Relaxed structures from a DFT study of the reaction As (adatom) + Si (top layer) → As (top layer) + Si (adatom) (incorporation of an adatom) on clean Si(001)-2×1

They can include metastable forms and reference structures, such as a clean host or a free molecule. Learned potentials proposed many of the starting structures, and made any amorphous part.

A slab (AsH32Si112, net moment 1 μB), relaxed in r2SCAN+rVV10 with the first 64 atoms held:
145
Lattice="15.3748 0 0 0 15.3748 0 0 0 22.5" pbc="T T F"
H 1.922 0.789 6
H 5.766 0.789 6
H 9.609 0.789 6
H 13.453 0.789 6
H 1.922 3.055 6
H 5.766 3.055 6
H 9.609 3.055 6
H 13.453 3.055 6
H 1.922 4.633 6
H 5.766 4.633 6
H 9.609 4.633 6
H 13.453 4.633 6
H 1.922 6.899 6
H 5.766 6.899 6
H 9.609 6.899 6
H 13.453 6.899 6
H 1.922 8.476 6
H 5.766 8.476 6
H 9.609 8.476 6
H 13.453 8.476 6
H 1.922 10.742 6
H 5.766 10.742 6
H 9.609 10.742 6
H 13.453 10.742 6
H 1.922 12.32 6
H 5.766 12.32 6
H 9.609 12.32 6
H 13.453 12.32 6
H 1.922 14.586 6
H 5.766 14.586 6
H 9.609 14.586 6
H 13.453 14.586 6
Si 1.922 1.922 6.968
Si 5.766 1.922 6.968
Si 9.609 1.922 6.968
Si 13.453 1.922 6.968
Si 1.922 5.766 6.968
Si 5.766 5.766 6.968
Si 9.609 5.766 6.968
Si 13.453 5.766 6.968
Si 1.922 9.609 6.968
Si 5.766 9.609 6.968
Si 9.609 9.609 6.968
Si 13.453 9.609 6.968
Si 1.922 13.453 6.968
Si 5.766 13.453 6.968
Si 9.609 13.453 6.968
Si 13.453 13.453 6.968
Si 0 1.922 8.327
Si 3.844 1.922 8.327
Si 7.687 1.922 8.327
Si 11.531 1.922 8.327
Si 0 5.766 8.327
Si 3.844 5.766 8.327
Si 7.687 5.766 8.327
Si 11.531 5.766 8.327
Si 0 9.609 8.327
Si 3.844 9.609 8.327
Si 7.687 9.609 8.327
Si 11.531 9.609 8.327
Si 0 13.453 8.327
Si 3.844 13.453 8.327
Si 7.687 13.453 8.327
Si 11.531 13.453 8.327
Si 3.862 0.001 9.683
Si 7.626 0.001 9.683
Si 11.549 0.003 9.681
Si 15.317 0.002 9.678
Si 3.907 3.844 9.682
Si 7.672 3.844 9.687
Si 11.594 3.843 9.683
Si 15.357 3.843 9.687
Si 3.862 7.686 9.684
Si 7.627 7.687 9.684
Si 11.548 7.685 9.681
Si 15.316 7.685 9.677
Si 3.909 11.531 9.684
Si 7.668 11.531 9.688
Si 11.58 11.531 9.688
Si 15.357 11.531 9.687
Si 1.893 0.001 10.94
Si 9.584 0.004 10.939
Si 1.953 3.843 10.941
Si 9.642 3.845 10.945
Si 1.892 7.686 10.938
Si 9.585 7.686 10.943
Si 1.953 11.532 10.941
Si 9.628 11.531 10.96
Si 5.737 0.003 11.14
Si 13.429 0.01 11.129
Si 5.792 3.845 11.142
Si 13.479 3.842 11.145
Si 5.738 7.685 11.141
Si 13.429 7.678 11.128
Si 5.793 11.53 11.149
Si 13.472 11.533 11.138
Si 1.921 1.921 12.269
Si 9.605 1.922 12.27
Si 1.917 5.766 12.267
Si 9.605 5.766 12.272
Si 1.922 9.608 12.265
Si 9.577 9.602 12.275
Si 1.925 13.455 12.268
Si 9.575 13.464 12.27
Si 13.472 9.598 12.529
Si 13.472 13.466 12.533
Si 5.762 1.925 12.55
Si 13.449 1.919 12.555
Si 5.762 5.764 12.553
Si 13.449 5.766 12.551
Si 5.767 9.599 12.555
Si 5.767 13.462 12.551
Si 0.105 1.809 13.804
Si 7.788 1.823 13.806
Si 3.735 2.031 13.807
Si 11.419 2.04 13.813
Si 11.423 5.644 13.81
Si 3.73 5.66 13.804
Si 0.101 5.875 13.802
Si 7.79 5.865 13.811
Si 0.109 9.497 13.801
Si 7.797 9.501 13.801
Si 11.439 9.605 13.761
Si 3.736 9.714 13.801
Si 3.741 13.348 13.803
Si 11.432 13.463 13.759
Si 0.112 13.565 13.804
Si 7.796 13.563 13.796
Si 2.855 0 14.542
Si 0.977 3.843 14.538
Si 8.69 3.843 14.537
Si 2.843 7.689 14.536
Si 0.988 11.53 14.532
Si 10.471 0.054 14.555
Si 10.489 7.635 14.551
Si 8.36 11.533 14.852
Si 10.704 11.534 14.866
Si 0.63 0.001 15.269
Si 8.255 0.005 15.27
Si 3.199 3.846 15.26
Si 10.914 3.843 15.278
Si 0.618 7.686 15.268
Si 8.278 7.683 15.268
Si 3.211 11.53 15.257
As 9.537 11.532 16.914

A slab (AsH32Si112, net moment 1 μB), relaxed in r2SCAN+rVV10 with the first 64 atoms held:
145
Lattice="15.3748 0 0 0 15.3748 0 0 0 22.5" pbc="T T F"
H 1.922 0.789 6
H 5.766 0.789 6
H 9.609 0.789 6
H 13.453 0.789 6
H 1.922 3.055 6
H 5.766 3.055 6
H 9.609 3.055 6
H 13.453 3.055 6
H 1.922 4.633 6
H 5.766 4.633 6
H 9.609 4.633 6
H 13.453 4.633 6
H 1.922 6.899 6
H 5.766 6.899 6
H 9.609 6.899 6
H 13.453 6.899 6
H 1.922 8.476 6
H 5.766 8.476 6
H 9.609 8.476 6
H 13.453 8.476 6
H 1.922 10.742 6
H 5.766 10.742 6
H 9.609 10.742 6
H 13.453 10.742 6
H 1.922 12.32 6
H 5.766 12.32 6
H 9.609 12.32 6
H 13.453 12.32 6
H 1.922 14.586 6
H 5.766 14.586 6
H 9.609 14.586 6
H 13.453 14.586 6
Si 1.922 1.922 6.968
Si 5.766 1.922 6.968
Si 9.609 1.922 6.968
Si 13.453 1.922 6.968
Si 1.922 5.766 6.968
Si 5.766 5.766 6.968
Si 9.609 5.766 6.968
Si 13.453 5.766 6.968
Si 1.922 9.609 6.968
Si 5.766 9.609 6.968
Si 9.609 9.609 6.968
Si 13.453 9.609 6.968
Si 1.922 13.453 6.968
Si 5.766 13.453 6.968
Si 9.609 13.453 6.968
Si 13.453 13.453 6.968
Si 0 1.922 8.327
Si 3.844 1.922 8.327
Si 7.687 1.922 8.327
Si 11.531 1.922 8.327
Si 0 5.766 8.327
Si 3.844 5.766 8.327
Si 7.687 5.766 8.327
Si 11.531 5.766 8.327
Si 0 9.609 8.327
Si 3.844 9.609 8.327
Si 7.687 9.609 8.327
Si 11.531 9.609 8.327
Si 0 13.453 8.327
Si 3.844 13.453 8.327
Si 7.687 13.453 8.327
Si 11.531 13.453 8.327
Si 3.861 0 9.686
Si 7.625 0 9.683
Si 11.547 0 9.688
Si 15.311 0 9.682
Si 3.902 3.841 9.677
Si 7.671 3.841 9.68
Si 11.592 3.843 9.684
Si 15.356 3.842 9.684
Si 3.861 7.687 9.686
Si 7.64 7.687 9.688
Si 11.551 7.687 9.688
Si 15.308 7.687 9.685
Si 3.902 11.533 9.677
Si 7.671 11.534 9.681
Si 11.592 11.532 9.684
Si 15.356 11.532 9.684
Si 1.89 -0.001 10.941
Si 9.577 0 10.946
Si 1.951 3.842 10.939
Si 9.634 3.84 10.94
Si 1.89 7.687 10.941
Si 1.951 11.532 10.939
Si 9.634 11.535 10.941
Si 9.591 7.687 10.959
Si 5.739 -0.001 11.143
Si 13.426 0 11.144
Si 5.79 3.834 11.127
Si 13.481 3.841 11.142
Si 5.746 7.687 11.136
Si 5.79 11.541 11.128
Si 13.481 11.534 11.141
Si 13.426 7.687 11.151
Si 1.927 1.922 12.267
Si 9.613 1.922 12.272
Si 1.922 5.764 12.266
Si 9.643 5.756 12.272
Si 1.922 9.61 12.266
Si 9.643 9.618 12.272
Si 1.927 13.452 12.268
Si 9.613 13.453 12.273
Si 5.747 5.753 12.529
Si 5.746 9.621 12.529
Si 5.769 1.922 12.551
Si 13.456 1.92 12.554
Si 13.451 5.756 12.555
Si 13.452 9.619 12.555
Si 5.769 13.452 12.551
Si 13.457 13.455 12.553
Si 0.113 1.814 13.804
Si 7.795 1.801 13.811
Si 3.742 2.031 13.803
Si 11.429 2.023 13.811
Si 3.735 5.654 13.802
Si 11.42 5.655 13.799
Si 7.783 5.758 13.757
Si 0.107 5.869 13.801
Si 0.107 9.504 13.802
Si 7.782 9.615 13.757
Si 3.734 9.722 13.802
Si 11.421 9.72 13.798
Si 3.742 13.344 13.804
Si 11.43 13.354 13.81
Si 0.112 13.559 13.804
Si 7.796 13.573 13.812
Si 2.864 0 14.54
Si 10.53 0.001 14.536
Si 1.001 3.844 14.535
Si 2.857 7.688 14.532
Si 0.999 11.529 14.536
Si 8.733 3.79 14.553
Si 8.734 11.584 14.553
Si 8.514 7.687 14.863
Si 10.857 7.688 14.85
Si 0.64 -0.001 15.261
Si 8.306 0 15.277
Si 3.224 3.843 15.267
Si 10.945 3.84 15.273
Si 0.634 7.686 15.256
Si 3.223 11.533 15.268
Si 10.947 11.536 15.27
As 9.679 7.692 16.912

A slab (AsH32Si112, net moment 1 μB), relaxed in r2SCAN+rVV10 with the first 64 atoms held:
145
Lattice="15.3748 0 0 0 15.3748 0 0 0 22.5" pbc="T T F"
H 1.922 0.789 6
H 5.766 0.789 6
H 9.609 0.789 6
H 13.453 0.789 6
H 1.922 3.055 6
H 5.766 3.055 6
H 9.609 3.055 6
H 13.453 3.055 6
H 1.922 4.633 6
H 5.766 4.633 6
H 9.609 4.633 6
H 13.453 4.633 6
H 1.922 6.899 6
H 5.766 6.899 6
H 9.609 6.899 6
H 13.453 6.899 6
H 1.922 8.476 6
H 5.766 8.476 6
H 9.609 8.476 6
H 13.453 8.476 6
H 1.922 10.742 6
H 5.766 10.742 6
H 9.609 10.742 6
H 13.453 10.742 6
H 1.922 12.32 6
H 5.766 12.32 6
H 9.609 12.32 6
H 13.453 12.32 6
H 1.922 14.586 6
H 5.766 14.586 6
H 9.609 14.586 6
H 13.453 14.586 6
Si 1.922 1.922 6.968
Si 5.766 1.922 6.968
Si 9.609 1.922 6.968
Si 13.453 1.922 6.968
Si 1.922 5.766 6.968
Si 5.766 5.766 6.968
Si 9.609 5.766 6.968
Si 13.453 5.766 6.968
Si 1.922 9.609 6.968
Si 5.766 9.609 6.968
Si 9.609 9.609 6.968
Si 13.453 9.609 6.968
Si 1.922 13.453 6.968
Si 5.766 13.453 6.968
Si 9.609 13.453 6.968
Si 13.453 13.453 6.968
Si 0 1.922 8.327
Si 3.844 1.922 8.327
Si 7.687 1.922 8.327
Si 11.531 1.922 8.327
Si 0 5.766 8.327
Si 3.844 5.766 8.327
Si 7.687 5.766 8.327
Si 11.531 5.766 8.327
Si 0 9.609 8.327
Si 3.844 9.609 8.327
Si 7.687 9.609 8.327
Si 11.531 9.609 8.327
Si 0 13.453 8.327
Si 3.844 13.453 8.327
Si 7.687 13.453 8.327
Si 11.531 13.453 8.327
Si 7.621 0 9.685
Si 11.549 0.001 9.682
Si 3.898 3.847 9.692
Si 7.657 3.848 9.697
Si 11.59 3.843 9.679
Si 15.368 3.848 9.697
Si 3.854 7.687 9.681
Si 7.644 7.676 9.659
Si 11.547 7.685 9.678
Si 15.314 7.688 9.686
Si 3.886 11.529 9.685
Si 7.688 11.541 9.665
Si 11.592 11.533 9.676
Si 15.352 11.531 9.687
Si 3.86 15.372 9.689
Si 15.33 15.368 9.699
Si 9.579 0.004 10.937
Si 9.636 3.846 10.941
Si 9.581 7.683 10.935
Si 9.642 11.534 10.94
Si 1.958 3.862 10.978
Si 1.893 7.673 10.958
Si 1.935 11.516 10.97
Si 1.913 15.357 10.981
Si 5.732 0.008 11.149
Si 13.425 0.004 11.139
Si 13.474 3.843 11.135
Si 5.764 7.651 11.085
Si 13.415 7.679 11.132
Si 13.469 11.532 11.136
Si 5.807 11.564 11.087
Si 5.774 3.862 11.167
Si 1.929 1.923 12.283
Si 9.605 1.924 12.266
Si 1.932 5.781 12.324
Si 9.601 5.767 12.27
Si 1.786 9.589 12.285
Si 9.596 9.607 12.257
Si 1.911 13.419 12.318
Si 9.606 13.458 12.264
Si 5.868 9.605 12.389
Si 13.45 1.926 12.548
Si 13.443 5.759 12.54
Si 13.411 9.603 12.526
Si 5.777 13.448 12.549
Si 13.437 13.459 12.541
Si 5.755 1.929 12.566
Si 5.735 5.796 12.587
Si 3.828 9.601 13.51
Si 0.106 1.843 13.797
Si 7.792 1.821 13.803
Si 11.421 2.03 13.801
Si 3.732 2.054 13.832
Si 11.419 5.659 13.801
Si 0.076 5.89 13.806
Si 7.784 5.884 13.804
Si 0.015 9.489 13.813
Si 7.784 9.498 13.793
Si 11.401 9.71 13.79
Si 11.416 13.345 13.801
Si 3.767 13.376 13.848
Si 0.081 13.53 13.797
Si 7.797 13.57 13.802
Si 3.708 5.799 13.889
Si 10.538 0.001 14.537
Si 0.973 3.878 14.54
Si 8.67 3.854 14.538
Si 10.523 7.683 14.534
Si 8.663 11.532 14.523
Si 2.818 0.028 14.57
Si 2.792 7.811 14.845
Si 2.919 11.391 14.851
Si 0.578 11.506 14.851
Si 0.597 0.001 15.21
Si 3.187 3.895 15.248
Si 8.313 0.008 15.265
Si 10.894 3.845 15.256
Si 0.471 7.695 15.304
Si 8.295 7.693 15.269
Si 10.885 11.524 15.252
As 4.068 9.575 15.891

A slab (AsH32Si112, net moment 1 μB), relaxed in r2SCAN+rVV10 with the first 64 atoms held:
145
Lattice="15.3748 0 0 0 15.3748 0 0 0 22.5" pbc="T T F"
H 1.922 0.789 6
H 5.766 0.789 6
H 9.609 0.789 6
H 13.453 0.789 6
H 1.922 3.055 6
H 5.766 3.055 6
H 9.609 3.055 6
H 13.453 3.055 6
H 1.922 4.633 6
H 5.766 4.633 6
H 9.609 4.633 6
H 13.453 4.633 6
H 1.922 6.899 6
H 5.766 6.899 6
H 9.609 6.899 6
H 13.453 6.899 6
H 1.922 8.476 6
H 5.766 8.476 6
H 9.609 8.476 6
H 13.453 8.476 6
H 1.922 10.742 6
H 5.766 10.742 6
H 9.609 10.742 6
H 13.453 10.742 6
H 1.922 12.32 6
H 5.766 12.32 6
H 9.609 12.32 6
H 13.453 12.32 6
H 1.922 14.586 6
H 5.766 14.586 6
H 9.609 14.586 6
H 13.453 14.586 6
Si 1.922 1.922 6.968
Si 5.766 1.922 6.968
Si 9.609 1.922 6.968
Si 13.453 1.922 6.968
Si 1.922 5.766 6.968
Si 5.766 5.766 6.968
Si 9.609 5.766 6.968
Si 13.453 5.766 6.968
Si 1.922 9.609 6.968
Si 5.766 9.609 6.968
Si 9.609 9.609 6.968
Si 13.453 9.609 6.968
Si 1.922 13.453 6.968
Si 5.766 13.453 6.968
Si 9.609 13.453 6.968
Si 13.453 13.453 6.968
Si 0 1.922 8.327
Si 3.844 1.922 8.327
Si 7.687 1.922 8.327
Si 11.531 1.922 8.327
Si 0 5.766 8.327
Si 3.844 5.766 8.327
Si 7.687 5.766 8.327
Si 11.531 5.766 8.327
Si 0 9.609 8.327
Si 3.844 9.609 8.327
Si 7.687 9.609 8.327
Si 11.531 9.609 8.327
Si 0 13.453 8.327
Si 3.844 13.453 8.327
Si 7.687 13.453 8.327
Si 11.531 13.453 8.327
Si 3.902 0.002 9.677
Si 7.67 0.003 9.681
Si 11.592 0.001 9.684
Si 15.356 0.001 9.684
Si 3.86 3.844 9.686
Si 7.625 3.844 9.683
Si 11.547 3.844 9.688
Si 15.31 3.844 9.682
Si 3.902 7.685 9.677
Si 7.67 7.684 9.681
Si 11.592 7.686 9.684
Si 15.356 7.686 9.684
Si 3.861 11.531 9.687
Si 7.64 11.531 9.688
Si 11.551 11.531 9.688
Si 15.309 11.531 9.684
Si 1.951 0.001 10.939
Si 9.634 0.004 10.941
Si 1.89 3.843 10.941
Si 9.577 3.844 10.946
Si 1.951 7.686 10.939
Si 9.634 7.684 10.94
Si 1.89 11.531 10.94
Si 9.591 11.531 10.96
Si 5.79 0.01 11.128
Si 13.481 0.003 11.141
Si 5.739 3.844 11.144
Si 13.426 3.843 11.143
Si 5.79 7.677 11.128
Si 13.481 7.685 11.141
Si 5.746 11.531 11.137
Si 13.426 11.531 11.15
Si 1.927 1.922 12.267
Si 9.614 1.922 12.273
Si 1.926 5.766 12.267
Si 9.613 5.765 12.272
Si 1.922 9.608 12.266
Si 9.643 9.6 12.272
Si 1.922 13.454 12.266
Si 9.643 13.462 12.272
Si 5.747 9.597 12.529
Si 5.746 13.465 12.529
Si 5.769 1.921 12.552
Si 13.456 1.923 12.552
Si 5.769 5.766 12.552
Si 13.456 5.764 12.552
Si 13.451 9.6 12.554
Si 13.452 13.463 12.555
Si 3.742 1.814 13.804
Si 11.43 1.822 13.81
Si 0.112 2.027 13.803
Si 7.797 2.043 13.812
Si 7.797 5.645 13.812
Si 0.111 5.658 13.803
Si 3.74 5.874 13.804
Si 11.43 5.867 13.81
Si 3.734 9.498 13.802
Si 11.421 9.499 13.799
Si 7.783 9.601 13.758
Si 0.106 9.713 13.801
Si 0.107 13.347 13.801
Si 7.783 13.46 13.758
Si 3.734 13.566 13.802
Si 11.421 13.564 13.798
Si 2.861 3.844 14.541
Si 10.533 3.844 14.537
Si 0.998 7.687 14.536
Si 2.857 11.532 14.532
Si 1 15.373 14.535
Si 8.734 0.053 14.554
Si 8.736 7.633 14.555
Si 10.858 11.532 14.849
Si 8.515 11.531 14.863
Si 3.223 0.002 15.268
Si 10.947 0.005 15.271
Si 0.637 3.842 15.26
Si 8.309 3.844 15.277
Si 3.221 7.686 15.267
Si 10.949 7.684 15.272
Si 0.634 11.53 15.256
As 9.679 11.532 16.912

A slab (AsH32Si112, net moment 1 μB), relaxed in r2SCAN+rVV10 with the first 64 atoms held:
145
Lattice="15.3748 0 0 0 15.3748 0 0 0 22.5" pbc="T T F"
H 1.922 0.789 6
H 5.766 0.789 6
H 9.609 0.789 6
H 13.453 0.789 6
H 1.922 3.055 6
H 5.766 3.055 6
H 9.609 3.055 6
H 13.453 3.055 6
H 1.922 4.633 6
H 5.766 4.633 6
H 9.609 4.633 6
H 13.453 4.633 6
H 1.922 6.899 6
H 5.766 6.899 6
H 9.609 6.899 6
H 13.453 6.899 6
H 1.922 8.476 6
H 5.766 8.476 6
H 9.609 8.476 6
H 13.453 8.476 6
H 1.922 10.742 6
H 5.766 10.742 6
H 9.609 10.742 6
H 13.453 10.742 6
H 1.922 12.32 6
H 5.766 12.32 6
H 9.609 12.32 6
H 13.453 12.32 6
H 1.922 14.586 6
H 5.766 14.586 6
H 9.609 14.586 6
H 13.453 14.586 6
Si 1.922 1.922 6.968
Si 5.766 1.922 6.968
Si 9.609 1.922 6.968
Si 13.453 1.922 6.968
Si 1.922 5.766 6.968
Si 5.766 5.766 6.968
Si 9.609 5.766 6.968
Si 13.453 5.766 6.968
Si 1.922 9.609 6.968
Si 5.766 9.609 6.968
Si 9.609 9.609 6.968
Si 13.453 9.609 6.968
Si 1.922 13.453 6.968
Si 5.766 13.453 6.968
Si 9.609 13.453 6.968
Si 13.453 13.453 6.968
Si 0 1.922 8.327
Si 3.844 1.922 8.327
Si 7.687 1.922 8.327
Si 11.531 1.922 8.327
Si 0 5.766 8.327
Si 3.844 5.766 8.327
Si 7.687 5.766 8.327
Si 11.531 5.766 8.327
Si 0 9.609 8.327
Si 3.844 9.609 8.327
Si 7.687 9.609 8.327
Si 11.531 9.609 8.327
Si 0 13.453 8.327
Si 3.844 13.453 8.327
Si 7.687 13.453 8.327
Si 11.531 13.453 8.327
Si 11.588 0 9.686
Si 15.349 0.001 9.689
Si 3.861 3.843 9.684
Si 7.643 3.844 9.685
Si 11.561 3.843 9.68
Si 15.317 3.842 9.678
Si 3.901 7.689 9.681
Si 7.664 7.689 9.683
Si 11.574 7.685 9.693
Si 15.348 7.686 9.69
Si 3.866 11.532 9.687
Si 7.63 11.532 9.685
Si 11.55 11.535 9.682
Si 15.32 11.534 9.676
Si 3.9 15.372 9.678
Si 7.669 15.371 9.682
Si 1.948 -0.001 10.939
Si 1.893 3.842 10.942
Si 9.603 3.845 10.945
Si 1.947 7.688 10.939
Si 1.895 11.531 10.94
Si 9.587 11.535 10.945
Si 9.629 15.37 10.946
Si 9.614 7.688 10.961
Si 5.748 3.842 11.13
Si 13.439 3.835 11.137
Si 5.786 7.697 11.138
Si 13.465 7.679 11.149
Si 5.744 11.531 11.145
Si 13.434 11.543 11.126
Si 5.788 15.363 11.129
Si 13.472 0.009 11.154
Si 1.921 1.919 12.268
Si 9.673 1.921 12.26
Si 1.919 5.766 12.267
Si 9.634 5.761 12.283
Si 1.926 9.609 12.267
Si 9.583 9.618 12.271
Si 1.924 13.453 12.266
Si 9.611 13.451 12.284
Si 5.745 1.913 12.524
Si 5.744 5.762 12.531
Si 13.477 9.625 12.525
Si 13.437 1.929 12.569
Si 13.451 5.749 12.554
Si 5.772 9.614 12.559
Si 5.77 13.455 12.557
Si 13.456 13.452 12.551
Si 3.735 1.809 13.804
Si 7.783 1.896 13.753
Si 11.408 1.921 13.833
Si 0.103 2.029 13.801
Si 0.105 5.652 13.802
Si 11.421 5.662 13.801
Si 7.771 5.768 13.774
Si 3.732 5.878 13.803
Si 3.74 9.501 13.803
Si 11.445 9.619 13.752
Si 0.113 9.72 13.801
Si 7.809 9.717 13.8
Si 0.11 13.346 13.803
Si 7.793 13.336 13.829
Si 3.738 13.561 13.804
Si 11.436 13.574 13.82
Si 0.992 0.003 14.537
Si 2.86 3.844 14.535
Si 8.801 3.83 14.546
Si 0.986 7.684 14.533
Si 2.854 11.53 14.537
Si 8.776 15.32 14.538
Si 10.493 11.584 14.556
Si 8.442 7.721 14.867
Si 10.789 7.667 14.863
Si 10.978 0.04 15.245
Si 10.999 3.813 15.23
Si 0.639 3.84 15.259
Si 3.211 7.691 15.265
Si 0.631 11.533 15.264
Si 8.278 11.521 15.281
Si 3.217 15.372 15.267
As 9.618 7.703 16.919

A slab (AsH32Si112, net moment 1 μB), relaxed in r2SCAN+rVV10 with the first 64 atoms held:
145
Lattice="15.3748 0 0 0 15.3748 0 0 0 22.5" pbc="T T F"
H 1.922 0.789 6
H 5.766 0.789 6
H 9.609 0.789 6
H 13.453 0.789 6
H 1.922 3.055 6
H 5.766 3.055 6
H 9.609 3.055 6
H 13.453 3.055 6
H 1.922 4.633 6
H 5.766 4.633 6
H 9.609 4.633 6
H 13.453 4.633 6
H 1.922 6.899 6
H 5.766 6.899 6
H 9.609 6.899 6
H 13.453 6.899 6
H 1.922 8.476 6
H 5.766 8.476 6
H 9.609 8.476 6
H 13.453 8.476 6
H 1.922 10.742 6
H 5.766 10.742 6
H 9.609 10.742 6
H 13.453 10.742 6
H 1.922 12.32 6
H 5.766 12.32 6
H 9.609 12.32 6
H 13.453 12.32 6
H 1.922 14.586 6
H 5.766 14.586 6
H 9.609 14.586 6
H 13.453 14.586 6
Si 1.922 1.922 6.968
Si 5.766 1.922 6.968
Si 9.609 1.922 6.968
Si 13.453 1.922 6.968
Si 1.922 5.766 6.968
Si 5.766 5.766 6.968
Si 9.609 5.766 6.968
Si 13.453 5.766 6.968
Si 1.922 9.609 6.968
Si 5.766 9.609 6.968
Si 9.609 9.609 6.968
Si 13.453 9.609 6.968
Si 1.922 13.453 6.968
Si 5.766 13.453 6.968
Si 9.609 13.453 6.968
Si 13.453 13.453 6.968
Si 0 1.922 8.327
Si 3.844 1.922 8.327
Si 7.687 1.922 8.327
Si 11.531 1.922 8.327
Si 0 5.766 8.327
Si 3.844 5.766 8.327
Si 7.687 5.766 8.327
Si 11.531 5.766 8.327
Si 0 9.609 8.327
Si 3.844 9.609 8.327
Si 7.687 9.609 8.327
Si 11.531 9.609 8.327
Si 0 13.453 8.327
Si 3.844 13.453 8.327
Si 7.687 13.453 8.327
Si 11.531 13.453 8.327
Si 3.862 -0.001 9.685
Si 7.645 0.008 9.702
Si 11.544 0.003 9.694
Si 15.304 0.002 9.689
Si 3.904 3.842 9.679
Si 7.665 3.84 9.683
Si 11.577 3.843 9.683
Si 15.372 3.833 9.669
Si 3.855 7.69 9.677
Si 7.63 7.688 9.679
Si 11.556 7.689 9.67
Si 15.332 7.7 9.661
Si 3.902 11.531 9.681
Si 7.68 11.526 9.695
Si 11.584 11.527 9.694
Si 15.342 11.526 9.699
Si 1.953 3.843 10.941
Si 1.893 7.689 10.94
Si 9.594 7.689 10.928
Si 1.947 11.53 10.94
Si 1.89 15.372 10.938
Si 9.599 0.022 10.992
Si 9.621 3.838 10.957
Si 9.641 11.513 10.98
Si 5.74 0.001 11.142
Si 5.785 3.841 11.136
Si 13.492 3.814 11.094
Si 5.73 7.693 11.121
Si 13.453 7.722 11.089
Si 5.791 11.534 11.137
Si 13.414 0.001 11.158
Si 13.458 11.516 11.173
Si 9.548 5.774 12.24
Si 1.917 1.919 12.265
Si 9.606 1.956 12.339
Si 1.905 5.766 12.266
Si 1.915 9.609 12.269
Si 9.649 9.571 12.294
Si 1.919 13.451 12.267
Si 9.614 13.45 12.288
Si 13.525 5.772 12.396
Si 5.721 5.778 12.521
Si 5.746 9.605 12.535
Si 5.754 1.921 12.551
Si 13.447 1.935 12.567
Si 13.421 9.58 12.594
Si 5.763 13.452 12.55
Si 13.442 13.45 12.569
Si 11.495 5.783 13.545
Si 7.754 5.825 13.731
Si 7.792 9.515 13.748
Si 0.105 1.81 13.801
Si 7.773 1.866 13.812
Si 3.727 2.036 13.804
Si 3.716 5.663 13.797
Si 0.076 5.873 13.792
Si 0.098 9.494 13.807
Si 3.729 9.717 13.806
Si 3.734 13.348 13.801
Si 11.415 13.351 13.832
Si 7.791 13.542 13.806
Si 0.106 13.555 13.805
Si 11.443 2.055 13.886
Si 11.384 9.572 13.896
Si 2.852 0.003 14.539
Si 0.968 3.848 14.527
Si 2.832 7.69 14.533
Si 0.991 11.523 14.537
Si 10.516 0.011 14.577
Si 8.68 11.518 14.559
Si 8.332 3.875 14.878
Si 10.686 4.031 15.017
Si 10.665 7.545 14.977
Si 8.294 0.011 15.212
As 8.235 7.663 15.21
Si 10.886 11.494 15.232
Si 3.193 3.852 15.258
Si 0.605 7.677 15.262
Si 3.216 11.534 15.261
Si 0.627 15.372 15.263
Si 11.954 5.807 15.914
